Relaxed structures from a DFT study of an adatom of In on free-standing monolayer 1T-SnS2

They can include metastable forms and reference structures, such as a clean host or a free molecule. Learned potentials proposed many of the starting structures, and made any amorphous part.

A slab (InS72Sn36, charge -1), relaxed in r2SCAN+rVV10:
109
Lattice="21.931 0 0 -10.9655 18.9928 0 0 0 19" pbc="T T F"
S 1.831 1.091 6.999
S 20.098 1.093 7.003
S 10.965 16.841 7.016
S 5.532 1.08 7.052
S 9.132 1.063 7.089
S 12.801 1.063 7.091
S 16.4 1.08 7.057
S -0.002 4.187 7.082
S 3.681 4.237 7.065
S 7.324 4.212 7.089
S 10.967 4.224 7.102
S 14.608 4.212 7.092
S 18.254 4.235 7.071
S -1.844 7.391 7.099
S 1.845 7.392 7.097
S 5.473 7.396 7.1
S 9.154 7.391 7.107
S 12.778 7.391 7.107
S 16.459 7.395 7.102
S -3.655 10.529 7.103
S 0 10.547 7.104
S 3.655 10.531 7.103
S 7.31 10.542 7.102
S 10.965 10.516 7.096
S 14.621 10.541 7.103
S -5.498 13.721 7.091
S -1.811 13.72 7.096
S 1.813 13.72 7.097
S 5.497 13.722 7.093
S 9.118 13.695 7.065
S 12.812 13.695 7.064
S -7.319 16.849 7.066
S -3.652 16.881 7.085
S 0.001 16.863 7.092
S 3.654 16.881 7.088
S 7.317 16.852 7.07
Sn 0 0.005 8.348
Sn 3.693 0.023 8.489
Sn 18.238 0.021 8.496
Sn 1.865 3.183 8.507
Sn 5.502 3.174 8.543
Sn 16.429 3.174 8.549
Sn 20.068 3.181 8.516
Sn 9.134 15.784 8.503
Sn 12.796 15.785 8.502
Sn -3.644 18.991 8.549
Sn 9.143 3.164 8.566
Sn 12.789 3.164 8.568
Sn -3.66 6.335 8.566
Sn 0.001 6.329 8.565
Sn 3.661 6.336 8.562
Sn 7.315 6.331 8.572
Sn 10.966 6.328 8.579
Sn 14.618 6.331 8.575
Sn -5.482 9.493 8.574
Sn -1.826 9.494 8.571
Sn 1.827 9.494 8.571
Sn 5.482 9.494 8.573
Sn 9.137 9.49 8.575
Sn 12.794 9.49 8.575
Sn 10.965 12.639 8.551
Sn -7.305 12.651 8.559
Sn -3.653 12.66 8.565
Sn 0 12.66 8.568
Sn 3.653 12.66 8.566
Sn 7.304 12.65 8.56
Sn -5.477 15.826 8.552
Sn -1.826 15.825 8.56
Sn 1.826 15.825 8.562
Sn 5.477 15.825 8.556
Sn 0 18.99 8.562
Sn 3.645 18.991 8.553
S 9.195 17.95 9.95
S -9.196 17.951 9.948
S 0.004 2.052 9.961
S 3.65 2.131 9.994
S 7.305 2.105 10.021
S 10.966 2.123 10.037
S 14.624 2.105 10.025
S 18.281 2.131 10.001
S -1.846 5.242 10.024
S 1.85 5.241 10.02
S 5.468 5.259 10.029
S 9.152 5.263 10.043
S 12.779 5.263 10.044
S 16.464 5.26 10.033
S -3.652 8.436 10.04
S 0.001 8.449 10.04
S 3.654 8.435 10.039
S 10.966 8.441 10.044
S 7.311 8.456 10.045
S 14.621 8.457 10.045
S -5.5 11.601 10.038
S -1.814 11.598 10.038
S 1.815 11.597 10.038
S 5.5 11.601 10.039
S 9.122 11.602 10.033
S 12.809 11.602 10.033
S -7.327 14.782 10.01
S -3.66 14.792 10.03
S 0 14.771 10.032
S 3.66 14.791 10.033
S 7.326 14.781 10.012
S 10.966 14.811 9.995
S -5.474 17.936 10.007
S -1.845 17.93 10.028
S 1.845 17.93 10.03
S 5.473 17.935 10.012
In 10.969 18.915 12.001

A slab (InS72Sn36, charge -1, net moment 2 μB), relaxed in r2SCAN+rVV10:
109
Lattice="21.931 0 0 -10.9655 18.9928 0 0 0 19" pbc="T T F"
S 1.864 1.077 7.005
S 20.065 1.097 7.014
S 10.981 16.829 7.014
S 5.511 1.078 7.064
S 9.144 1.057 7.093
S 12.786 1.066 7.095
S 16.421 1.07 7.062
S -0.016 4.209 7.085
S 3.688 4.235 7.065
S 7.317 4.225 7.088
S 10.972 4.221 7.099
S 14.6 4.226 7.091
S 18.261 4.234 7.07
S -1.828 7.387 7.097
S 1.827 7.396 7.096
S 5.486 7.392 7.095
S 9.141 7.393 7.1
S 12.792 7.386 7.1
S 16.443 7.399 7.099
S -3.662 10.548 7.104
S 0.006 10.548 7.103
S 3.648 10.547 7.101
S 7.316 10.541 7.096
S 10.959 10.531 7.091
S 14.629 10.541 7.099
S -5.482 13.717 7.096
S -1.828 13.724 7.102
S 1.826 13.716 7.099
S 5.482 13.725 7.093
S 9.136 13.686 7.063
S 12.796 13.698 7.07
S -7.329 16.875 7.084
S -3.647 16.878 7.094
S -0.008 16.879 7.099
S 3.662 16.878 7.092
S 7.304 16.879 7.078
Sn 0.001 0.001 8.345
Sn 3.691 0.023 8.507
Sn 18.237 0.021 8.504
Sn 1.865 3.186 8.508
Sn 5.504 3.178 8.545
Sn 16.427 3.178 8.548
Sn 20.067 3.188 8.515
Sn 10.965 12.637 8.548
Sn 9.136 15.784 8.504
Sn 12.794 15.785 8.514
Sn 7.321 0.001 8.557
Sn 10.965 0 8.568
Sn 14.608 0.001 8.557
Sn 9.144 3.168 8.566
Sn 12.787 3.168 8.567
Sn -3.662 6.341 8.563
Sn 0.001 6.336 8.565
Sn 3.661 6.341 8.559
Sn 7.315 6.335 8.567
Sn 10.965 6.331 8.573
Sn 14.616 6.335 8.57
Sn -5.483 9.497 8.572
Sn -1.827 9.498 8.571
Sn 1.827 9.499 8.569
Sn 5.482 9.497 8.569
Sn 9.137 9.491 8.568
Sn 12.794 9.491 8.57
Sn -7.305 12.651 8.562
Sn -3.654 12.662 8.571
Sn -0.001 12.662 8.571
Sn 3.653 12.661 8.567
Sn 7.305 12.651 8.558
Sn -5.478 15.826 8.564
Sn -1.827 15.826 8.568
Sn 1.825 15.826 8.567
Sn 5.476 15.824 8.559
S -0.009 2.069 9.961
S 3.663 2.115 9.997
S 7.299 2.115 10.026
S 10.972 2.114 10.038
S 14.616 2.113 10.028
S 18.293 2.113 9.998
S -1.83 5.247 10.021
S 1.832 5.26 10.02
S 5.481 5.264 10.026
S 9.137 5.276 10.04
S 12.793 5.267 10.04
S 16.448 5.272 10.033
S -3.661 8.443 10.041
S 0.007 8.441 10.039
S 3.647 8.442 10.037
S 7.317 8.446 10.039
S 10.958 8.446 10.04
S 14.627 8.445 10.042
S -5.485 11.602 10.04
S -1.828 11.607 10.042
S 1.828 11.6 10.039
S 5.485 11.61 10.037
S 9.138 11.602 10.029
S 12.79 11.609 10.033
S -7.337 14.785 10.02
S -3.653 14.779 10.038
S -0.007 14.777 10.039
S 3.666 14.779 10.035
S 7.315 14.783 10.014
S 10.976 14.786 9.998
S -5.495 17.95 10.019
S -1.832 17.931 10.035
S 1.831 17.939 10.036
S 5.494 17.937 10.014
S -9.178 17.95 9.96
S 9.172 17.957 9.957
In 10.927 18.969 11.995

A slab (InS72Sn36, charge -1), relaxed in r2SCAN+rVV10:
109
Lattice="21.931 0 0 -10.9655 18.9928 0 0 0 19" pbc="T T F"
S 1.832 1.033 7.029
S 16.426 1.03 7.036
S 20.094 1.05 7.022
S -0.017 4.236 7.029
S 3.693 4.243 7.038
S 14.567 4.238 7.034
S 18.278 4.234 7.028
S 16.436 7.385 7.049
S 14.627 10.555 7.049
S 9.126 13.662 7.032
S 12.786 13.707 7.048
S 7.277 16.877 7.034
S 10.979 16.879 7.026
S 9.133 1.035 7.074
S 5.484 1.054 7.062
S 12.778 1.05 7.07
S 7.298 4.225 7.067
S 10.962 4.222 7.065
S -1.833 7.364 7.056
S 1.827 7.388 7.062
S 5.48 7.373 7.067
S 9.128 7.38 7.065
S 12.779 7.369 7.052
S 7.309 10.548 7.064
S 10.944 10.547 7.051
S -3.672 10.558 7.059
S 0.008 10.559 7.07
S 3.634 10.557 7.074
S -5.485 13.699 7.058
S -1.831 13.715 7.074
S 1.819 13.7 7.08
S 5.471 13.707 7.069
S -7.332 16.889 7.054
S -3.644 16.886 7.069
S -0.019 16.884 7.08
S 3.66 16.886 7.074
Sn -1.835 3.186 8.45
Sn -10.952 18.977 8.449
Sn 1.867 3.188 8.481
Sn 5.488 3.163 8.53
Sn 9.13 3.161 8.543
Sn 12.772 3.163 8.531
Sn 16.393 3.189 8.48
Sn -0.001 6.336 8.523
Sn 3.655 6.337 8.531
Sn 7.305 6.328 8.539
Sn 10.955 6.328 8.532
Sn 14.605 6.338 8.517
Sn 18.263 6.336 8.517
Sn -1.835 9.493 8.53
Sn 1.82 9.495 8.539
Sn 5.475 9.492 8.542
Sn 9.13 9.489 8.531
Sn 12.786 9.492 8.519
Sn 16.441 9.496 8.519
Sn 7.297 12.645 8.529
Sn 10.964 12.645 8.515
Sn -3.662 12.658 8.531
Sn -0.008 12.658 8.545
Sn 3.645 12.656 8.546
Sn 14.616 12.656 8.518
Sn -5.489 15.823 8.529
Sn -1.835 15.822 8.545
Sn 5.47 15.813 8.535
Sn 9.13 15.768 8.478
Sn 12.791 15.813 8.515
Sn -7.307 18.989 8.521
Sn -3.66 18.987 8.539
Sn -0.011 18.987 8.547
Sn 3.636 18.989 8.536
Sn 7.282 18.977 8.454
Sn 1.819 15.822 8.552
S -0.051 2.08 9.965
S 3.665 2.097 9.988
S 7.286 2.1 10.008
S 10.973 2.103 10.011
S 14.596 2.103 9.993
S 18.313 2.082 9.967
S -1.837 5.25 9.971
S 1.822 5.291 9.989
S 5.473 5.27 10
S 9.132 5.289 10.008
S 12.789 5.274 9.993
S 16.437 5.294 9.982
S -3.68 8.424 9.994
S 0.005 8.422 10.003
S 3.635 8.426 10.008
S 7.319 8.431 10.007
S 10.949 8.432 9.997
S 14.625 8.43 9.989
S -5.493 11.602 9.992
S -1.839 11.613 10.005
S 1.818 11.601 10.013
S 5.48 11.617 10.01
S 9.135 11.604 9.991
S 12.785 11.617 9.988
S -7.338 14.759 9.993
S -3.656 14.759 10.005
S -0.022 14.76 10.017
S 3.669 14.761 10.017
S 7.292 14.754 9.991
S 10.976 14.753 9.979
S -9.164 17.942 9.969
S -1.838 17.932 10.013
S 5.497 17.946 9.982
S -5.497 17.952 10.002
S 1.824 17.955 10.017
S 9.133 17.984 9.966
In 20.098 1.049 11.978

A slab (InS72Sn36, charge -1), relaxed in HSE06:
109
Lattice="21.9573 0 0 -10.9787 19.0156 0 0 0 19" pbc="T T F"
S 2.103 1.214 7.038
S 19.851 1.216 7.036
S 10.979 16.586 7.036
S 5.557 1.075 7.229
S 16.398 1.077 7.231
S 0.001 4.254 7.191
S 3.71 4.276 7.229
S 18.246 4.277 7.23
S -1.831 7.418 7.241
S 1.832 7.417 7.241
S -5.47 13.721 7.239
S 5.47 13.722 7.242
S 9.13 13.664 7.228
S 12.827 13.665 7.227
S -7.295 16.891 7.19
S -3.639 16.894 7.24
S 3.64 16.893 7.243
S 7.294 16.889 7.192
S 9.173 1.068 7.278
S 12.784 1.068 7.279
S 7.346 4.241 7.28
S 10.979 4.231 7.304
S 14.611 4.241 7.282
S 5.51 7.411 7.277
S 9.153 7.392 7.303
S 12.803 7.392 7.303
S 16.446 7.41 7.277
S 7.316 10.538 7.277
S 10.978 10.533 7.279
S 14.641 10.538 7.275
S -3.662 10.562 7.262
S 0 10.571 7.257
S 3.663 10.563 7.263
S -1.824 13.731 7.257
S 1.825 13.731 7.258
S 0 16.907 7.264
Sn 0 0.001 8.26
Sn 3.673 0.024 8.609
Sn 18.283 0.025 8.609
Sn 1.858 3.17 8.608
Sn 20.099 3.169 8.608
Sn 9.163 15.822 8.607
Sn 12.794 15.822 8.607
Sn 7.328 0.001 8.704
Sn 10.978 0 8.728
Sn 14.629 0.001 8.707
Sn 5.502 3.177 8.7
Sn 9.151 3.17 8.748
Sn 12.806 3.17 8.749
Sn 16.455 3.177 8.703
Sn -3.665 6.347 8.705
Sn 0 6.333 8.672
Sn 3.665 6.347 8.704
Sn 7.32 6.341 8.747
Sn 14.637 6.341 8.747
Sn -5.49 9.508 8.725
Sn -1.829 9.507 8.703
Sn 1.829 9.507 8.704
Sn 5.489 9.508 8.727
Sn 9.147 9.506 8.747
Sn 12.809 9.506 8.745
Sn -7.315 12.669 8.702
Sn -3.66 12.679 8.702
Sn 0 12.677 8.711
Sn 3.66 12.68 8.705
Sn 7.315 12.669 8.705
Sn 10.978 12.663 8.699
Sn -5.495 15.85 8.67
Sn -1.832 15.846 8.704
Sn 1.832 15.846 8.706
Sn 5.495 15.85 8.673
Sn 10.978 6.339 8.763
S 3.662 2.115 10.107
S 18.295 2.115 10.109
S 0 2.23 10.074
S -1.831 5.269 10.108
S 1.831 5.269 10.109
S 0 8.442 10.147
S -7.331 14.795 10.106
S -3.668 14.795 10.146
S 3.668 14.795 10.148
S 7.332 14.796 10.109
S 10.979 14.787 10.107
S -9.048 17.901 10.074
S 9.05 17.902 10.073
S -5.501 17.967 10.108
S 5.501 17.967 10.11
S 7.318 2.122 10.175
S 10.977 2.108 10.196
S 14.638 2.123 10.177
S 5.496 5.278 10.174
S 9.146 5.281 10.204
S 12.81 5.282 10.205
S 16.46 5.279 10.175
S -3.657 8.457 10.164
S 3.657 8.456 10.165
S 7.315 8.454 10.195
S 10.979 8.455 10.203
S 14.642 8.455 10.194
S -5.484 11.621 10.163
S -1.833 11.62 10.158
S 1.832 11.62 10.159
S 5.483 11.62 10.166
S 9.158 11.616 10.174
S 12.801 11.617 10.172
S -0.001 14.792 10.159
S -1.828 17.955 10.165
S 1.826 17.955 10.167
In 0.002 0.001 11.964

A slab (InS72Sn36, charge -2, net moment 1 μB), relaxed in r2SCAN+rVV10:
109
Lattice="21.931 0 0 -10.9655 18.9928 0 0 0 19" pbc="T T F"
S 7.292 16.873 7.048
S 10.986 16.892 7.039
S 1.83 1.069 7.058
S 5.536 1.087 7.068
S 9.143 1.057 7.098
S 12.8 1.064 7.093
S 16.412 1.073 7.057
S 20.119 1.079 7.056
S 0 4.219 7.101
S 3.677 4.237 7.107
S 7.313 4.225 7.11
S 10.977 4.228 7.105
S 14.614 4.222 7.094
S 18.287 4.234 7.093
S -1.827 7.387 7.113
S 1.845 7.396 7.124
S 5.477 7.384 7.122
S 9.148 7.385 7.11
S 12.79 7.377 7.1
S 16.467 7.394 7.105
S -3.652 10.542 7.108
S 3.65 10.539 7.119
S 7.318 10.545 7.103
S 10.962 10.507 7.07
S 14.638 10.548 7.094
S 0.016 10.553 7.12
S -5.485 13.712 7.09
S -1.808 13.719 7.106
S 1.821 13.707 7.107
S 5.496 13.718 7.093
S 9.124 13.699 7.055
S 12.819 13.713 7.059
S -7.298 16.875 7.053
S -3.631 16.89 7.09
S -0.002 16.874 7.098
S 3.66 16.886 7.085
Sn 0.007 0.025 8.476
Sn 3.713 0.03 8.504
Sn 18.235 0.027 8.5
Sn 10.971 12.609 8.511
Sn -9.111 15.817 8.476
Sn 5.478 15.827 8.55
Sn 9.123 15.816 8.47
Sn 7.331 0.001 8.561
Sn 10.972 -0.001 8.571
Sn 14.614 0 8.553
Sn -1.826 3.175 8.56
Sn 1.84 3.175 8.566
Sn 5.498 3.178 8.574
Sn 9.148 3.168 8.579
Sn 12.797 3.168 8.57
Sn 16.448 3.176 8.558
Sn -3.649 6.334 8.576
Sn 0.006 6.332 8.588
Sn 3.661 6.335 8.594
Sn 7.316 6.333 8.592
Sn 10.972 6.33 8.58
Sn 14.627 6.332 8.573
Sn -5.475 9.496 8.575
Sn -1.821 9.497 8.586
Sn 1.832 9.497 8.595
Sn 5.486 9.496 8.591
Sn 9.138 9.487 8.571
Sn 12.805 9.486 8.565
Sn -7.299 12.654 8.557
Sn -3.649 12.662 8.573
Sn 0.005 12.661 8.584
Sn 3.66 12.661 8.58
Sn 7.31 12.654 8.559
Sn -5.466 15.828 8.553
Sn -1.819 15.826 8.569
Sn 1.831 15.825 8.568
S -0.003 2.078 10.01
S 3.674 2.114 10.028
S 7.309 2.101 10.039
S 10.983 2.116 10.045
S 14.622 2.103 10.027
S 18.286 2.117 10.019
S -1.837 5.259 10.048
S 12.792 5.268 10.044
S 16.462 5.273 10.042
S 10.966 8.442 10.04
S 14.63 8.449 10.044
S -5.495 11.605 10.041
S 9.133 11.601 10.024
S 12.81 11.609 10.024
S -7.333 14.782 10.005
S -3.647 14.786 10.04
S -0.003 14.771 10.046
S 3.675 14.789 10.04
S 7.325 14.782 10.004
S 10.982 14.818 9.999
S -9.169 17.916 9.992
S -5.463 17.944 10.019
S -1.832 17.933 10.039
S 1.847 17.943 10.037
S 5.474 17.933 10.011
S 9.186 17.926 9.996
S 1.844 5.268 10.058
S 5.481 5.265 10.059
S 9.158 5.278 10.056
S -3.66 8.436 10.051
S 0.01 8.446 10.063
S 3.653 8.438 10.067
S 7.33 8.451 10.059
S -1.817 11.613 10.054
S 1.824 11.606 10.058
S 5.507 11.618 10.052
In 10.978 16.894 11.961

A slab (InS72Sn36, charge -2, net moment 1 μB), relaxed in r2SCAN+rVV10:
109
Lattice="21.931 0 0 -10.9655 18.9928 0 0 0 19" pbc="T T F"
S 1.912 1.107 7.041
S 20.024 1.088 7.028
S 10.951 16.801 7.03
S 5.502 1.07 7.117
S 16.432 1.079 7.116
S 0.019 4.228 7.119
S 3.675 4.23 7.113
S 7.336 4.236 7.147
S 14.613 4.234 7.139
S 18.239 4.231 7.102
S -1.811 7.403 7.133
S 1.816 7.393 7.138
S 5.504 7.404 7.149
S 12.801 7.394 7.147
S 16.432 7.396 7.136
S 7.3 10.537 7.147
S 10.973 10.541 7.135
S 14.618 10.537 7.136
S -3.645 10.561 7.144
S -0.005 10.55 7.147
S -5.462 13.731 7.138
S 5.467 13.72 7.145
S 9.148 13.699 7.112
S 12.784 13.687 7.102
S -7.294 16.896 7.124
S -3.657 16.873 7.148
S 3.645 16.873 7.149
S 7.323 16.892 7.129
S 9.162 1.068 7.158
S 12.773 1.058 7.155
S 10.958 4.215 7.156
S 9.13 7.386 7.152
S 3.667 10.56 7.153
S -1.833 13.721 7.152
S 1.84 13.73 7.157
S 0.01 16.892 7.163
Sn -0.002 0.002 8.348
Sn 20.068 3.187 8.541
Sn 12.792 15.79 8.544
Sn 3.691 0.024 8.556
Sn 7.321 0.004 8.619
Sn 10.967 0.004 8.635
Sn 14.614 0.004 8.618
Sn 18.245 0.025 8.556
Sn 1.864 3.188 8.551
Sn 5.504 3.181 8.603
Sn 9.144 3.17 8.63
Sn 12.79 3.171 8.626
Sn 16.43 3.181 8.594
Sn -3.658 6.343 8.599
Sn 0 6.34 8.603
Sn 3.662 6.343 8.61
Sn 7.315 6.338 8.626
Sn 10.967 6.335 8.626
Sn 14.619 6.339 8.615
Sn -5.481 9.5 8.611
Sn -1.826 9.501 8.612
Sn 1.829 9.501 8.617
Sn 5.484 9.5 8.623
Sn 9.138 9.495 8.619
Sn 12.796 9.495 8.613
Sn 10.967 12.642 8.591
Sn -7.304 12.657 8.601
Sn -3.652 12.665 8.616
Sn 0.002 12.666 8.624
Sn 3.656 12.666 8.624
Sn 7.308 12.658 8.611
Sn -5.477 15.828 8.611
Sn -1.825 15.831 8.627
Sn 1.829 15.831 8.629
Sn 5.482 15.83 8.616
Sn 9.142 15.793 8.554
S 0.008 2.097 10
S 3.634 2.105 10.046
S 18.271 2.108 10.04
S 10.955 14.776 10.039
S 9.157 17.949 10.005
S -9.149 17.955 10.003
S 7.315 2.128 10.093
S 10.96 2.112 10.103
S 14.637 2.131 10.087
S -1.816 5.265 10.058
S 1.812 5.251 10.062
S 5.495 5.277 10.088
S 9.129 5.274 10.098
S 12.808 5.284 10.095
S 16.439 5.269 10.074
S -0.009 8.435 10.082
S 7.304 8.443 10.095
S 14.616 8.444 10.085
S -3.647 8.451 10.08
S 3.663 8.452 10.091
S 10.976 8.457 10.091
S -5.474 11.611 10.083
S -1.839 11.6 10.089
S 1.84 11.609 10.095
S 5.476 11.603 10.092
S 9.159 11.613 10.081
S 12.779 11.604 10.074
S -7.316 14.792 10.062
S -3.669 14.772 10.09
S 0.008 14.783 10.1
S 3.655 14.775 10.096
S 7.342 14.796 10.071
S -5.514 17.939 10.07
S -1.818 17.943 10.102
S 1.821 17.934 10.101
S 5.517 17.955 10.074
In 0.046 0.027 11.972

A slab (InS72Sn36, charge -2, net moment 1 μB), relaxed in r2SCAN+rVV10:
109
Lattice="21.931 0 0 -10.9655 18.9928 0 0 0 19" pbc="T T F"
S 1.843 1.039 7.045
S 20.08 1.056 7.041
S -0.016 4.24 7.049
S 9.14 1.041 7.109
S 16.431 1.037 7.065
S 5.478 1.056 7.087
S 12.769 1.055 7.106
S 3.692 4.235 7.054
S 7.303 4.224 7.095
S 10.959 4.213 7.098
S 14.568 4.239 7.066
S 18.274 4.225 7.052
S -1.825 7.375 7.082
S 1.818 7.396 7.087
S 5.487 7.385 7.094
S 9.122 7.387 7.096
S 12.786 7.379 7.087
S 16.427 7.391 7.08
S 7.306 10.541 7.099
S 10.947 10.547 7.089
S 14.624 10.547 7.085
S -3.67 10.559 7.093
S 0.005 10.554 7.104
S 3.636 10.559 7.11
S -5.478 13.706 7.092
S -1.838 13.72 7.112
S 1.824 13.708 7.12
S 5.461 13.712 7.107
S 9.132 13.667 7.065
S 12.778 13.71 7.081
S -7.328 16.886 7.083
S -3.645 16.876 7.104
S -0.018 16.883 7.121
S 3.655 16.875 7.111
S 7.275 16.874 7.068
S 10.975 16.864 7.05
Sn -1.834 3.186 8.472
Sn 1.868 3.188 8.496
Sn 16.392 3.19 8.51
Sn -0.001 6.336 8.55
Sn 18.264 6.337 8.546
Sn 9.131 15.768 8.509
Sn 12.79 15.815 8.546
Sn -10.952 18.977 8.469
Sn -7.308 18.989 8.548
Sn 7.282 18.977 8.482
Sn 5.488 3.164 8.554
Sn 9.13 3.162 8.578
Sn 12.772 3.163 8.568
Sn 3.655 6.338 8.553
Sn 7.305 6.329 8.568
Sn 10.955 6.329 8.567
Sn 14.606 6.339 8.554
Sn -1.835 9.493 8.564
Sn 1.82 9.496 8.573
Sn 5.475 9.493 8.578
Sn 9.13 9.49 8.568
Sn 12.786 9.493 8.559
Sn 16.441 9.496 8.556
Sn 7.297 12.647 8.569
Sn 10.964 12.646 8.555
Sn -3.662 12.659 8.568
Sn -0.008 12.659 8.587
Sn 3.645 12.657 8.587
Sn 14.615 12.657 8.556
Sn -5.49 15.823 8.564
Sn -1.836 15.823 8.586
Sn 1.819 15.824 8.595
Sn 5.469 15.814 8.575
Sn -3.661 18.988 8.573
Sn -0.011 18.988 8.586
Sn 3.637 18.989 8.574
S -0.046 2.094 9.99
S 3.663 2.102 10.01
S 7.286 2.112 10.042
S 10.97 2.106 10.05
S 14.6 2.115 10.031
S 18.313 2.083 9.997
S -1.827 5.245 9.999
S 1.818 5.282 10.012
S 5.48 5.266 10.027
S 9.124 5.283 10.043
S 12.796 5.271 10.03
S 16.432 5.286 10.016
S -3.676 8.433 10.029
S 0.003 8.421 10.035
S 3.638 8.431 10.042
S 7.316 8.429 10.042
S 10.95 8.44 10.036
S 14.624 8.43 10.027
S -5.484 11.597 10.031
S -1.846 11.605 10.045
S 9.142 11.599 10.032
S 12.778 11.61 10.03
S -7.335 14.771 10.03
S -3.659 14.761 10.044
S 7.296 14.766 10.032
S 10.973 14.756 10.015
S -9.155 17.939 9.999
S -5.506 17.946 10.036
S 5.507 17.944 10.021
S 9.123 17.979 10
S 1.826 11.595 10.055
S 5.474 11.609 10.052
S -0.02 14.769 10.062
S 3.667 14.762 10.06
S -1.832 17.931 10.055
S 1.817 17.95 10.061
In 20.118 1.055 11.959

A slab (InS72Sn36, charge -2, net moment 3 μB), relaxed in r2SCAN+rVV10:
109
Lattice="21.931 0 0 -10.9655 18.9928 0 0 0 19" pbc="T T F"
S 10.968 16.884 7.05
S 1.844 1.062 7.072
S 5.513 1.072 7.073
S 9.151 1.055 7.104
S 12.784 1.054 7.105
S 16.421 1.071 7.073
S 20.09 1.063 7.071
S 0.002 4.224 7.103
S 3.66 4.227 7.103
S 7.318 4.229 7.104
S 10.967 4.219 7.105
S 14.617 4.229 7.104
S 18.273 4.227 7.102
S -1.824 7.388 7.117
S 1.827 7.387 7.117
S 5.485 7.386 7.114
S 9.134 7.376 7.103
S 12.8 7.377 7.104
S 16.449 7.385 7.114
S 7.308 10.546 7.102
S 10.967 10.517 7.071
S 14.626 10.544 7.101
S -3.65 10.552 7.117
S 0.002 10.551 7.121
S 3.654 10.553 7.117
S -5.478 13.715 7.102
S -1.825 13.714 7.117
S 1.829 13.713 7.117
S 5.481 13.714 7.104
S 9.138 13.698 7.069
S 12.794 13.699 7.068
S -7.295 16.893 7.071
S -3.646 16.881 7.103
S 0.002 16.882 7.114
S 3.65 16.882 7.103
S 7.295 16.892 7.07
Sn 0.001 0.023 8.49
Sn 3.708 0.03 8.518
Sn 18.226 0.029 8.516
Sn 10.967 12.603 8.512
Sn -9.117 15.815 8.486
Sn 9.12 15.815 8.485
Sn 7.327 0.001 8.569
Sn 10.967 -0.001 8.584
Sn 14.608 0.001 8.57
Sn -1.831 3.175 8.569
Sn 1.833 3.175 8.569
Sn 5.494 3.177 8.569
Sn 9.142 3.166 8.579
Sn 12.792 3.166 8.578
Sn 16.441 3.176 8.569
Sn -3.654 6.334 8.585
Sn 0.002 6.332 8.584
Sn 3.657 6.334 8.585
Sn 7.312 6.331 8.583
Sn 10.967 6.327 8.578
Sn 14.622 6.33 8.583
Sn -5.479 9.494 8.585
Sn -1.825 9.496 8.591
Sn 1.829 9.496 8.591
Sn 5.482 9.495 8.584
Sn 9.133 9.482 8.568
Sn 12.8 9.483 8.569
Sn -7.302 12.652 8.567
Sn -3.652 12.66 8.583
Sn 0.002 12.661 8.591
Sn 3.655 12.661 8.585
Sn 7.305 12.653 8.57
Sn -5.471 15.826 8.569
Sn -1.823 15.826 8.586
Sn 1.827 15.825 8.585
Sn 5.474 15.825 8.57
S 0.002 2.086 10.021
S 3.66 2.101 10.029
S 7.31 2.108 10.042
S 14.624 2.109 10.043
S 18.274 2.099 10.029
S 10.967 8.443 10.041
S 9.151 11.608 10.027
S 12.784 11.61 10.026
S -7.331 14.784 10.019
S 7.333 14.784 10.021
S 10.968 14.795 10.008
S -9.158 17.924 10.011
S -5.487 17.945 10.029
S 5.491 17.945 10.029
S 9.161 17.926 10.01
S 10.967 2.109 10.052
S -1.825 5.269 10.054
S 1.828 5.268 10.053
S 5.488 5.272 10.053
S 9.139 5.276 10.051
S 12.796 5.276 10.051
S 16.446 5.272 10.053
S -3.655 8.44 10.061
S 0.002 8.435 10.062
S 3.659 8.44 10.06
S 7.316 8.44 10.052
S 14.617 8.44 10.053
S -5.486 11.611 10.053
S -1.831 11.609 10.061
S 1.834 11.609 10.061
S 5.489 11.61 10.054
S -3.661 14.774 10.053
S 0.002 14.773 10.061
S 3.663 14.774 10.054
S -1.828 17.941 10.053
S 1.83 17.941 10.054
In 10.964 16.883 11.95
